Relaxed structures from a DFT study of the aqueous equilibrium C6H8NO6⁻ ⇌ C6H7NO6²⁻ + H⁺; ligand, in any protonation state: nitrilotriacetate

They can include metastable forms and fragments. Learned potentials proposed many of the starting structures.

A dissolved species (6 C, 7 H, 1 N and 6 O atoms, charge -2, singlet), relaxed in B3LYP-D4 in a continuum of water:
20
pbc="F F F"
N -0.039 -0.016 0.024
C -0.967 -0.589 -0.996
C -0.2 -1.294 -2.128
O 1.034 -1.073 -2.215
O -0.897 -2.007 -2.893
C -0.627 1.157 0.739
C -0.556 2.436 -0.112
O 0.191 2.419 -1.122
O -1.234 3.406 0.312
C 0.485 -1.052 0.964
C 1.858 -0.66 1.536
O 2.255 -1.346 2.511
O 2.476 0.275 0.968
H -1.543 0.234 -1.441
H -1.665 -1.27 -0.493
H -1.659 0.914 1.02
H -0.047 1.328 1.656
H -0.254 -1.211 1.759
H 0.607 -1.993 0.41
H 0.781 0.342 -0.499

A dissolved species with 12 outer waters (6 C, 31 H, 1 N and 18 O atoms, charge -2, singlet), relaxed in B3LYP-D4 in a continuum of water:
56
pbc="F F F"
N -0.144 -0.849 -0.03
C -1.123 -1.074 -1.138
C -0.475 -1.623 -2.412
O 0.772 -1.737 -2.453
O -1.278 -1.888 -3.35
C -0.692 0.072 1.014
C -0.528 1.545 0.65
O 0.086 1.829 -0.409
O -0.991 2.367 1.483
C 0.333 -2.121 0.59
C 1.668 -1.912 1.313
O 1.942 -2.763 2.207
O 2.393 -0.956 0.959
H -1.588 -0.11 -1.381
H -1.905 -1.751 -0.771
H -1.745 -0.182 1.187
H -0.147 -0.1 1.95
H -0.444 -2.489 1.27
H 0.491 -2.861 -0.204
H 0.686 -0.384 -0.437
O -0.017 -3.039 4.126
H 0.682 -2.973 3.432
H 0.46 -2.952 4.965
O 0.245 2.025 -3.19
H 1.05 1.461 -3.299
H 0.069 1.978 -2.229
O 2.422 0.327 -3.282
H 1.875 -0.458 -3.064
H 2.866 0.546 -2.426
O -1.836 0.729 -4.399
H -1.676 -0.21 -4.178
H -1.077 1.208 -3.978
O -4.035 -1.796 -2.892
H -3.065 -1.877 -3.042
H -4.171 -0.826 -2.835
O 4.297 -2.465 3.563
H 3.45 -2.572 3.06
H 4.34 -3.243 4.139
O -1.58 1.487 4.011
H -1.372 1.81 3.099
H -0.787 1.685 4.531
O -2.203 -1.264 4.017
H -1.386 -1.807 4.03
H -1.908 -0.328 4.002
O 2.287 3.397 -0.3
H 2.355 3.972 -1.077
H 1.424 2.925 -0.403
O -4.048 1.046 -2.833
H -3.253 1.026 -3.427
H -4.739 1.488 -3.349
O 3.533 0.904 -0.818
H 3.173 1.791 -0.599
H 3.072 0.283 -0.216
O 0.752 4.544 1.874
H 0.075 3.842 1.756
H 1.414 4.322 1.19

A dissolved species with 12 outer waters (6 C, 31 H, 1 N and 18 O atoms, charge -2, singlet), relaxed in B3LYP-D4 in a continuum of water:
56
pbc="F F F"
N -0.832 -0.26 1.278
C -1.919 -1.088 0.676
C -1.503 -1.603 -0.705
O -0.449 -1.128 -1.203
O -2.277 -2.426 -1.254
C -1.346 0.831 2.157
C -1.785 2.04 1.322
O -1.479 2.063 0.11
O -2.407 2.941 1.952
C 0.228 -1.087 1.93
C 1.589 -0.392 1.845
O 2.549 -0.985 2.407
O 1.655 0.681 1.198
H -2.809 -0.459 0.546
H -2.171 -1.909 1.359
H -2.17 0.442 2.769
H -0.539 1.155 2.826
H -0.06 -1.289 2.97
H 0.303 -2.045 1.4
H -0.369 0.217 0.48
O 5.1 -0.601 1.452
H 5.442 -1.493 1.291
H 4.198 -0.74 1.838
O -4.59 -3.283 -0.052
H -5.092 -3.716 -0.757
H -3.759 -2.973 -0.489
O 2.728 2.132 -2.781
H 1.795 2.286 -2.505
H 3.142 1.661 -2.027
O -0.003 2.442 -2.294
H -0.261 1.648 -2.815
H -0.43 2.317 -1.423
O 2.219 -0.227 -4.219
H 2.451 0.65 -3.832
H 2.291 -0.83 -3.443
O 2.287 -1.618 -1.783
H 1.355 -1.492 -1.512
H 2.779 -0.881 -1.352
O -3.069 5.193 0.552
H -2.737 5.067 -0.35
H -2.815 4.361 1.026
O -0.504 0.039 -3.679
H -0.491 -0.423 -2.807
H 0.42 -0.07 -4.009
O -2.224 -2.254 -4.061
H -2.241 -2.387 -3.087
H -1.658 -1.462 -4.161
O 3.633 0.556 -0.635
H 2.926 0.723 0.036
H 4.358 0.184 -0.086
O -3.011 2.713 4.613
H -3.361 3.581 4.861
H -2.791 2.796 3.652
O 2.281 -3.469 3.532
H 3.054 -3.563 4.107
H 2.37 -2.567 3.137

A dissolved species with 12 outer waters (6 C, 31 H, 1 N and 18 O atoms, charge -2, singlet), relaxed in B3LYP-D4 in a continuum of water:
56
pbc="F F F"
N -0.336 -0.44 0.68
C -1.069 -1.127 -0.425
C -0.124 -1.728 -1.468
O 1.097 -1.438 -1.403
O -0.675 -2.453 -2.338
C -1.178 0.585 1.368
C -1.373 1.861 0.547
O -0.682 2.024 -0.492
O -2.219 2.67 1.006
C 0.261 -1.401 1.658
C 1.52 -0.809 2.301
O 1.968 -1.434 3.302
O 2.013 0.213 1.77
H -1.704 -0.392 -0.934
H -1.715 -1.897 0.015
H -2.145 0.128 1.613
H -0.682 0.864 2.307
H -0.496 -1.66 2.409
H 0.549 -2.315 1.123
H 0.471 0.059 0.267
O -2.045 1.389 -2.985
H -1.265 1.211 -3.556
H -1.648 1.632 -2.128
O -3.357 -3.029 -2.378
H -3.438 -3.901 -1.965
H -2.393 -2.819 -2.329
O 4.324 1.306 2.842
H 4.453 0.686 3.589
H 3.503 0.955 2.423
O 0.728 -3.639 4.354
H 1.177 -2.848 3.966
H 1.399 -4.05 4.919
O -0.604 4.557 -1.703
H -1.33 4.978 -1.196
H -0.59 3.652 -1.322
O 0.464 -3.418 -4.618
H 0.483 -4.383 -4.536
H 0.055 -3.098 -3.775
O 4.176 -0.792 4.758
H 3.359 -1.016 4.242
H 3.852 -0.499 5.623
O 2.751 -2.129 -3.535
H 2.211 -1.877 -2.752
H 2.105 -2.631 -4.075
O 1.591 1.264 -1.97
H 0.843 1.598 -1.432
H 1.594 0.308 -1.759
O 0.34 0.905 -4.394
H 0.574 1.617 -5.008
H 0.868 1.088 -3.577
O -2.757 5.171 0.04
H -2.552 5.779 0.766
H -2.56 4.27 0.4
O -3.637 2.27 3.326
H -3.103 2.379 2.502
H -3.049 1.803 3.937
